Relaxed structures from a DFT study of randomly placed Al vacancies in RhAl (Pm-3m); 6.1 per 100 lattice sites, or 12% of the Al sites

They can include metastable forms, forms that only their symmetry keeps from distorting, and reference structures, such as a clean host or a free molecule. Many lattices were held, and may come from another functional. Learned potentials proposed many of the starting structures, and made any amorphous part.

A periodic cell (93 Al and 106 Rh atoms), relaxed in PBEsol with the lattice free:
199
Lattice="-0.0132 -11.7797 5.885 2.9345 -5.8829 -11.7626 14.7235 2.9618 2.9432" pbc="T T T"
Rh 2.951 -5.878 -11.741
Rh 5.883 -8.812 -8.857
Rh 5.902 -5.847 -8.861
Rh 8.82 -5.848 -8.851
Rh 2.949 -8.829 -8.833
Rh 2.965 -5.865 -8.843
Rh 11.753 -5.847 -8.795
Al 7.328 -10.335 -7.457
Al 4.477 -10.404 -7.401
Al 4.444 -7.335 -7.445
Al 7.337 -7.35 -7.382
Al 10.238 -7.339 -7.355
Al 4.468 -4.37 -7.363
Al 13.217 -7.337 -7.34
Al 7.337 -4.391 -7.338
Al 13.231 -4.368 -7.341
Al 10.217 -4.343 -7.332
Al 16.237 -4.335 -7.346
Rh 2.933 -14.719 -5.869
Rh 5.866 -14.665 -5.896
Rh 2.934 -11.779 -5.898
Rh 5.879 -11.821 -5.904
Rh 8.794 -11.823 -5.911
Rh 11.743 -11.76 -5.893
Rh 2.964 -8.824 -5.903
Rh 5.886 -8.842 -5.892
Rh 8.797 -8.848 -5.896
Rh 11.724 -8.824 -5.891
Rh 14.689 -8.826 -5.868
Rh 2.957 -5.882 -5.883
Rh 5.891 -5.892 -5.886
Rh 8.796 -5.879 -5.875
Rh 11.743 -5.857 -5.864
Rh 14.697 -5.871 -5.866
Rh 2.941 -2.961 -5.864
Rh 11.739 -2.912 -5.866
Rh 14.7 -2.913 -5.871
Rh 5.925 -2.933 -5.84
Rh 8.765 -2.923 -5.835
Al 7.334 -16.081 -4.47
Al 4.432 -13.252 -4.454
Al 10.246 -13.243 -4.46
Al 7.347 -10.416 -4.453
Al 16.221 -1.46 -4.486
Al 4.382 -16.188 -4.432
Al 13.202 -13.224 -4.39
Al 4.435 -10.341 -4.436
Al 10.247 -10.34 -4.383
Al 13.209 -10.337 -4.395
Al 16.26 -10.331 -4.423
Al 4.435 -7.361 -4.417
Al 10.255 -7.36 -4.401
Al 13.201 -7.367 -4.396
Al 7.356 -7.348 -4.395
Al 16.223 -7.344 -4.435
Al 1.481 -4.424 -4.406
Al 4.485 -4.404 -4.402
Al 10.209 -4.373 -4.39
Al 13.223 -4.354 -4.404
Al 16.216 -4.375 -4.44
Al 13.188 -1.397 -4.4
Al 10.213 -1.433 -4.333
Rh 5.892 -14.679 -2.956
Rh 8.791 -14.689 -2.959
Rh 2.951 -8.842 -2.951
Rh 5.909 -2.948 -2.951
Rh 8.76 -2.924 -2.956
Rh 2.942 -14.703 -2.933
Rh 11.73 -14.698 -2.911
Rh 14.691 -14.7 -2.92
Rh 2.932 -11.772 -2.936
Rh 5.872 -11.793 -2.932
Rh 8.802 -11.786 -2.934
Rh 11.722 -11.772 -2.918
Rh 14.707 -11.764 -2.935
Rh 5.879 -8.853 -2.946
Rh 8.799 -8.854 -2.944
Rh 11.74 -8.838 -2.943
Rh 14.709 -8.824 -2.95
Rh 2.957 -5.893 -2.944
Rh 5.883 -5.898 -2.944
Rh 8.802 -5.885 -2.935
Rh 11.754 -5.866 -2.935
Rh 14.715 -5.87 -2.949
Rh 2.934 -2.958 -2.946
Rh 11.762 -2.915 -2.933
Rh 14.727 -2.913 -2.932
Al 13.25 -13.213 -1.454
Al 13.186 -10.311 -1.464
Al 16.196 -10.346 -1.48
Al 10.261 -7.393 -1.486
Al 13.221 -7.368 -1.47
Al 16.214 -7.365 -1.493
Al 7.326 -4.416 -1.477
Al 13.232 -4.385 -1.467
Al 16.206 -4.403 -1.474
Al 10.246 -4.319 -1.502
Al 4.42 -1.476 -1.495
Al 7.383 -1.465 -1.491
Al 13.184 -1.439 -1.455
Al 4.422 -13.264 -1.431
Al 7.348 -13.225 -1.442
Al 10.224 -13.206 -1.431
Al 1.493 -10.3 -1.397
Al 4.447 -10.339 -1.431
Al 7.383 -10.318 -1.442
Al 1.515 -7.355 -1.423
Al 4.426 -7.371 -1.401
Al 7.326 -7.351 -1.431
Al 1.511 -4.426 -1.416
Al 4.431 -4.385 -1.411
Al 1.478 -1.456 -1.383
Rh 2.945 -11.791 0.026
Rh 8.817 -11.756 0.029
Rh 11.718 -11.751 0.003
Rh 14.707 -11.755 0.01
Rh 2.954 -8.849 0.017
Rh 5.894 -8.844 0.023
Rh 8.837 -8.837 -0.004
Rh 11.751 -8.838 -0.001
Rh 14.724 -8.815 -0.009
Rh 2.978 -5.89 0.031
Rh 5.864 -5.884 0.036
Rh 8.839 -5.879 0.001
Rh 11.759 -5.877 -0.007
Rh 14.726 -5.882 -0.008
Rh 2.949 -2.927 0.017
Rh 5.888 -2.919 0.024
Rh 8.831 -2.931 0.014
Rh 11.768 -2.934 0.014
Rh 14.732 -2.928 0.013
Rh 2.956 0.021 0.006
Rh 5.881 0.017 -0.007
Rh 8.851 0.034 -0.026
Rh 11.759 0.035 0.003
Rh 14.747 0.008 0.004
Rh 5.898 -11.779 0.054
Al 7.38 -1.427 1.436
Al 10.289 -1.43 1.422
Al 10.294 1.531 1.419
Al 1.465 -13.208 1.482
Al 4.456 -13.244 1.493
Al 7.392 -10.355 1.54
Al 10.256 -10.291 1.53
Al 13.218 -10.312 1.501
Al 16.194 -10.291 1.483
Al 4.383 -10.241 1.526
Al 1.503 -7.406 1.491
Al 7.358 -7.392 1.512
Al 10.282 -7.377 1.485
Al 13.217 -7.387 1.479
Al 1.527 -4.395 1.474
Al 7.315 -4.411 1.467
Al 10.276 -4.406 1.484
Al 13.244 -4.407 1.474
Al 4.378 -1.485 1.456
Al 13.233 -1.413 1.47
Al 13.257 1.507 1.458
Rh 2.923 -11.79 2.941
Rh 2.915 -8.822 2.92
Rh 5.891 -8.799 2.932
Rh 14.722 -8.827 2.943
Rh 0.003 -5.909 2.924
Rh 2.97 -5.921 2.859
Rh 5.842 -5.916 2.862
Rh 8.828 -5.876 2.938
Rh 11.772 -5.873 2.948
Rh 14.714 -5.879 2.927
Rh 5.885 -2.92 2.92
Rh 14.71 -2.934 2.943
Rh 5.887 -11.779 2.955
Rh 8.851 -11.763 3.042
Rh 14.726 -11.778 2.962
Rh 11.729 -11.747 2.992
Rh 8.835 -8.807 2.985
Rh 11.765 -8.811 2.973
Rh 8.817 -2.918 2.958
Rh 11.766 -2.922 2.957
Rh 11.758 0.024 2.973
Rh 14.712 0.01 2.955
Al 4.382 -7.376 4.343
Al 4.398 -10.286 4.392
Al 13.203 -10.284 4.431
Al 1.497 -10.233 4.392
Al 7.347 -10.217 4.413
Al 10.26 -7.38 4.422
Al 13.31 -7.346 4.44
Al 7.27 -4.526 4.375
Al 10.276 -4.42 4.417
Al 13.266 -4.422 4.426
Al 13.271 -1.459 4.435
Rh 5.867 -8.785 5.855
Rh 8.825 -8.795 5.872
Rh 11.775 -8.79 5.885
Rh 14.745 -8.824 5.886
Rh 11.767 -5.878 5.881
Rh 14.741 -5.888 5.872
Al 7.356 -10.272 7.303
Al 13.276 -7.37 7.407

A periodic cell (93 Al and 106 Rh atoms), relaxed in PBEsol with the lattice free:
199
Lattice="-2.944 11.7684 5.8923 2.9377 -5.8823 11.7776 14.6976 2.9383 -0.0037" pbc="T T T"
Al 7.39 1.483 1.442
Al 1.461 1.564 1.42
Al 7.354 4.397 1.445
Al 10.3 4.378 1.434
Al 13.228 4.433 1.435
Al 4.395 1.488 1.457
Rh 5.873 0.01 2.936
Rh 8.835 2.938 2.933
Rh 14.694 2.949 2.92
Rh 11.753 2.95 2.924
Rh 0.003 5.855 2.938
Rh 2.942 5.863 2.929
Rh 5.886 5.872 2.933
Rh 8.824 5.887 2.917
Rh 11.736 5.909 2.924
Rh 2.929 -0.009 2.952
Rh -0.014 2.945 2.952
Rh 2.935 2.931 2.96
Rh 5.882 2.94 2.951
Al 4.393 7.377 4.347
Al 1.442 -1.481 4.439
Al 10.297 1.443 4.404
Al 13.203 1.439 4.447
Al 1.438 1.468 4.436
Al 4.406 1.467 4.434
Al 7.368 1.474 4.422
Al 1.467 4.403 4.38
Al 4.406 4.415 4.408
Al 7.39 4.416 4.415
Al 10.308 4.4 4.432
Al 13.195 4.421 4.412
Al -1.457 7.334 4.388
Al 1.469 7.336 4.389
Al 7.355 7.362 4.412
Al 10.269 7.376 4.441
Al 13.213 7.354 4.419
Al 7.352 10.288 4.395
Al 10.258 10.298 4.423
Al 4.448 -1.485 4.461
Rh 2.934 -0.008 5.899
Rh 5.893 0.025 5.895
Rh 8.8 0.015 5.906
Rh 11.773 0.003 5.909
Rh 14.666 0.013 5.882
Rh 2.94 2.938 5.911
Rh 8.82 2.942 5.905
Rh 11.753 2.934 5.9
Rh -0.008 2.96 5.931
Rh 5.879 2.96 5.897
Rh 14.678 2.954 5.886
Rh 0.002 5.874 5.922
Rh 2.943 5.878 5.891
Rh 5.873 5.894 5.88
Rh 8.824 5.887 5.887
Rh 11.748 5.895 5.894
Rh 0 8.806 5.904
Rh 2.936 8.818 5.889
Rh 5.875 8.815 5.896
Rh 8.81 8.819 5.908
Rh 11.748 8.834 5.884
Rh -0.006 11.75 5.902
Rh 2.919 11.759 5.893
Rh 5.87 11.765 5.881
Rh 8.808 11.77 5.893
Rh 11.762 11.766 5.867
Al 1.396 -1.484 7.389
Al 4.476 -1.475 7.38
Al 10.245 -1.468 7.363
Al 4.433 1.427 7.431
Al 10.309 1.433 7.383
Al 1.471 1.461 7.415
Al 7.355 1.472 7.421
Al 1.474 4.412 7.405
Al 4.415 4.411 7.423
Al 7.36 4.435 7.397
Al 10.287 4.439 7.411
Al 13.216 4.357 7.407
Al 1.485 7.333 7.402
Al 7.429 7.343 7.439
Al 4.426 7.352 7.375
Al 13.124 7.352 7.428
Al -1.495 10.283 7.376
Al 1.462 10.289 7.37
Al 4.424 10.309 7.361
Al 7.363 10.334 7.384
Al 10.261 10.262 7.414
Al 13.197 10.275 7.392
Al 10.231 13.232 7.358
Rh 2.941 -2.933 8.809
Rh 5.991 -2.889 8.792
Rh 8.753 -2.928 8.78
Rh 2.939 -0.047 8.835
Rh 5.935 -0.027 8.842
Rh 8.77 -0.022 8.846
Rh 11.754 -0.014 8.845
Rh 14.679 0.026 8.846
Rh 11.725 2.919 8.824
Rh 14.699 2.932 8.848
Rh 2.961 5.89 8.849
Rh 5.864 5.894 8.844
Rh 11.716 5.872 8.843
Rh 2.952 8.839 8.837
Rh 5.876 8.831 8.837
Rh 5.88 11.778 8.825
Rh 8.814 11.784 8.832
Rh 11.738 11.781 8.824
Rh 2.951 2.941 8.855
Rh 0.003 2.966 8.871
Rh 5.869 2.971 8.855
Rh 8.812 2.964 8.85
Rh 0.002 5.888 8.882
Rh 8.839 5.871 8.863
Rh 0.01 8.811 8.865
Rh 8.825 8.83 8.873
Rh 11.712 8.836 8.859
Al 4.475 -4.376 10.233
Al 4.463 -1.504 10.293
Al 10.23 -1.509 10.255
Al 13.226 -1.466 10.291
Al 16.158 -1.397 10.298
Al 1.508 1.41 10.327
Al 4.44 1.446 10.298
Al 10.245 1.48 10.276
Al 13.214 1.506 10.271
Al 13.151 4.407 10.278
Al 7.331 4.453 10.332
Al 10.264 7.346 10.29
Al 13.161 7.337 10.332
Al 4.443 10.324 10.34
Al 7.408 10.295 10.341
Al 13.127 10.298 10.323
Al 7.33 1.479 10.365
Al 1.565 4.437 10.363
Al 1.55 7.342 10.4
Al 4.428 7.334 10.369
Al 7.331 7.32 10.398
Rh 11.761 -2.957 11.748
Rh 2.94 -2.923 11.737
Rh 2.961 -0.064 11.749
Rh 8.816 -2.955 11.776
Rh 5.898 -2.931 11.771
Rh 14.706 -2.944 11.754
Rh 5.895 -0.049 11.766
Rh 8.816 -0.028 11.772
Rh 11.739 -0.012 11.762
Rh 14.675 0.03 11.768
Rh 2.99 2.948 11.773
Rh 14.697 2.947 11.762
Rh 5.814 2.986 11.772
Rh 8.843 2.992 11.763
Rh 11.696 2.964 11.752
Rh 5.784 5.836 11.81
Rh 8.856 5.838 11.792
Rh 11.701 5.838 11.773
Rh -0.016 5.895 11.792
Rh 3.03 5.866 11.833
Rh 14.701 5.889 11.764
Rh 0.004 8.824 11.786
Rh 8.835 8.832 11.801
Rh 11.714 8.838 11.789
Rh 3.002 8.864 11.802
Rh 5.85 8.854 11.797
Al 7.312 -1.478 13.204
Al 4.417 1.402 13.188
Al 1.52 1.466 13.192
Al 7.332 1.517 13.174
Al 10.256 1.507 13.209
Al 13.186 1.509 13.192
Al 16.205 1.468 13.184
Al 1.536 4.418 13.235
Al 7.33 4.419 13.23
Al 13.179 4.395 13.201
Al 7.28 7.332 13.206
Al 10.27 7.309 13.234
Al 13.172 7.333 13.199
Al 10.287 10.364 13.24
Al 1.58 7.384 13.272
Al 13.197 10.323 13.253
Rh 2.956 2.923 14.706
Rh 5.848 2.94 14.693
Rh 11.741 2.946 14.706
Rh 14.69 2.945 14.697
Rh 8.822 2.952 14.709
Rh -0.015 5.885 14.703
Rh 2.979 5.872 14.705
Rh 5.824 5.864 14.685
Rh 8.826 5.873 14.699
Rh 11.744 5.865 14.706
Rh 14.697 5.874 14.689
Rh 8.831 8.815 14.703
Rh 11.747 8.82 14.715
Al 1.496 4.425 16.146
Al 4.405 4.411 16.143
Al 7.294 7.348 16.101
Al 7.332 4.445 16.154
Al 10.277 7.337 16.218
Al 13.205 7.339 16.164
Al 4.396 7.405 16.159
Rh 0.009 5.877 17.642

A periodic cell (93 Al and 106 Rh atoms), relaxed in PBEsol with the lattice free:
199
Lattice="-0.0167 -5.8957 11.7514 -8.8374 8.8393 5.8861 -11.7778 -8.8472 -2.923" pbc="T T T"
Al -10.331 -7.389 -1.482
Al -13.31 -7.4 -1.384
Rh -5.85 -2.895 -0.084
Rh -11.817 -8.85 0.04
Rh -11.822 -5.906 0.004
Rh -8.818 -5.915 -0.003
Rh -8.823 -2.956 -0.007
Rh -14.717 -5.932 0.057
Al -10.364 -7.354 1.435
Al -13.261 -4.477 1.422
Al -10.281 -4.451 1.423
Al -7.286 -4.383 1.423
Al -4.431 -4.371 1.384
Al -7.284 -1.492 1.421
Al -16.199 -4.476 1.468
Al -13.271 -1.472 1.492
Al -10.298 -1.511 1.451
Al -4.388 -1.453 1.509
Al -1.538 -1.444 1.516
Al -4.387 1.406 1.56
Rh -11.776 -8.847 2.909
Rh -8.808 -8.832 2.945
Rh -14.734 -5.908 2.912
Rh -11.779 -5.9 2.936
Rh -8.806 -5.908 2.94
Rh -11.788 -2.97 2.945
Rh -8.821 -2.974 2.945
Rh -17.687 -2.948 2.946
Rh -17.701 0.018 2.949
Rh -11.767 -0.026 2.944
Rh -8.834 -0.044 2.947
Rh -8.834 2.927 2.936
Rh -5.863 -5.903 2.951
Rh -14.74 -2.951 2.955
Rh -5.862 -2.967 2.966
Rh -2.974 -2.948 2.975
Rh -14.72 0.004 2.955
Rh -5.872 -0.035 2.998
Rh -5.89 2.938 2.952
Rh -2.953 -0.028 3.108
Al -13.288 -10.309 4.32
Al -13.297 -7.432 4.29
Al -10.343 -10.3 4.404
Al -10.336 -7.397 4.39
Al -7.342 -7.36 4.449
Al -16.201 -4.466 4.382
Al -13.283 -4.478 4.378
Al -10.312 -4.467 4.395
Al -7.33 -4.438 4.433
Al -13.267 -1.478 4.404
Al -10.297 -1.508 4.404
Al -7.292 -1.52 4.426
Al -19.193 -1.435 4.434
Al -16.238 -1.402 4.391
Al -13.263 1.53 4.396
Al -10.308 1.486 4.392
Al -7.338 1.476 4.384
Al -10.363 4.449 4.353
Al -7.406 4.448 4.377
Al -4.399 -4.419 4.486
Rh -2.953 -0.017 5.69
Rh -2.959 -2.938 5.846
Rh -5.897 -0.003 5.849
Rh -11.81 5.937 5.828
Rh -11.805 -11.765 5.878
Rh -14.734 -8.841 5.887
Rh -11.81 -8.845 5.894
Rh -8.852 -8.835 5.912
Rh -14.738 -5.928 5.893
Rh -11.802 -5.92 5.894
Rh -8.843 -5.914 5.903
Rh -5.884 -5.929 5.907
Rh -17.669 -2.96 5.875
Rh -14.74 -2.97 5.875
Rh -11.794 -2.975 5.881
Rh -8.845 -2.976 5.894
Rh -5.868 -2.977 5.901
Rh -17.666 0.009 5.896
Rh -14.717 -0.009 5.871
Rh -11.78 -0.016 5.865
Rh -8.853 -0.013 5.867
Rh -14.708 2.94 5.855
Rh -11.779 2.957 5.871
Rh -8.853 2.956 5.874
Rh -5.915 2.953 5.863
Rh -8.857 5.909 5.871
Al -4.387 -1.478 7.241
Al -4.387 1.422 7.216
Al -1.559 -4.422 7.337
Al -19.182 -1.46 7.336
Al -16.205 -1.458 7.341
Al -13.274 -1.46 7.339
Al -10.307 -1.485 7.35
Al -7.32 -1.474 7.33
Al -16.168 1.498 7.289
Al -13.26 1.491 7.331
Al -10.331 1.496 7.331
Al -7.347 1.453 7.315
Al -7.393 4.426 7.34
Al -10.383 4.491 7.338
Al -13.277 -10.356 7.4
Al -10.32 -10.392 7.418
Al -16.196 -7.396 7.387
Al -13.269 -7.397 7.373
Al -10.33 -7.407 7.398
Al -4.396 -7.347 7.434
Al -10.295 -4.457 7.378
Al -7.261 -4.453 7.394
Al -16.212 -4.432 7.356
Al -13.268 -4.431 7.356
Al -7.328 -7.391 7.484
Rh -11.837 -11.822 8.841
Rh -11.818 -8.856 8.849
Rh -17.681 -5.894 8.832
Rh -14.737 -5.88 8.849
Rh -11.814 -5.886 8.848
Rh -8.855 -5.897 8.843
Rh -2.98 -5.871 8.782
Rh -20.619 -2.942 8.811
Rh -17.672 -2.944 8.814
Rh -14.728 -2.935 8.835
Rh -11.787 -2.938 8.822
Rh -8.838 -2.942 8.82
Rh -5.877 -2.921 8.834
Rh -2.972 -2.913 8.797
Rh -14.717 -0.001 8.844
Rh -11.776 -0.004 8.812
Rh -8.846 -0.003 8.805
Rh -5.881 0.013 8.828
Rh -11.793 2.934 8.822
Rh -8.861 2.929 8.807
Rh -5.901 2.93 8.815
Rh -8.854 5.887 8.815
Rh -8.865 -11.816 8.856
Rh -14.737 -8.853 8.858
Rh -8.864 -8.844 8.864
Rh -5.868 -8.812 8.941
Rh -5.876 -5.91 8.873
Al -4.393 -4.449 10.245
Al -10.389 -10.365 10.305
Al -7.358 -10.34 10.287
Al -16.225 -7.358 10.334
Al -13.271 -7.416 10.315
Al -10.292 -7.384 10.307
Al -7.348 -4.462 10.308
Al -19.193 -4.396 10.345
Al -16.229 -4.401 10.329
Al -13.246 -4.386 10.334
Al -10.3 -4.416 10.323
Al -1.467 -4.419 10.261
Al -16.228 -1.477 10.337
Al -7.367 -1.477 10.311
Al -4.411 -1.489 10.302
Al -7.405 1.448 10.323
Al -7.405 4.409 10.292
Al -10.338 4.454 10.308
Al -10.305 -1.468 10.372
Al -13.227 -1.445 10.358
Al -13.219 1.451 10.36
Al -10.34 1.477 10.387
Rh -5.863 -5.913 11.732
Rh -2.977 -5.902 11.734
Rh -0.059 -5.893 11.738
Rh -14.741 -8.828 11.784
Rh -11.816 -8.849 11.769
Rh -17.686 -5.872 11.771
Rh -14.734 -5.863 11.773
Rh -11.801 -5.897 11.774
Rh -8.84 -5.919 11.77
Rh -8.825 -2.964 11.774
Rh -2.959 -2.967 11.772
Rh -17.691 -2.936 11.783
Rh -14.738 -2.929 11.785
Rh -11.784 -2.942 11.789
Rh -5.88 -2.946 11.779
Rh -14.743 -0.014 11.802
Rh -11.769 -0.021 11.83
Rh -8.85 -0.011 11.788
Rh -5.889 -0.004 11.79
Rh -11.796 2.934 11.799
Rh -8.857 2.958 11.763
Al -16.228 -7.351 13.239
Al -7.315 -4.487 13.233
Al -10.304 -4.394 13.233
Al -16.256 -4.394 13.317
Al -13.269 -4.391 13.267
Al -16.193 -1.455 13.333
Al -7.403 -1.495 13.252
Al -4.351 -1.524 13.271
Al -7.442 1.49 13.252
Al -13.269 -1.456 13.373
Rh -14.748 -2.967 14.74
Rh -11.775 -2.949 14.696
Rh -11.766 0.005 14.668
Rh -8.88 0.004 14.664
Rh -5.904 0.005 14.699
Rh -8.861 2.98 14.68
Al -10.387 1.509 16.075
Al -7.423 1.54 16.145
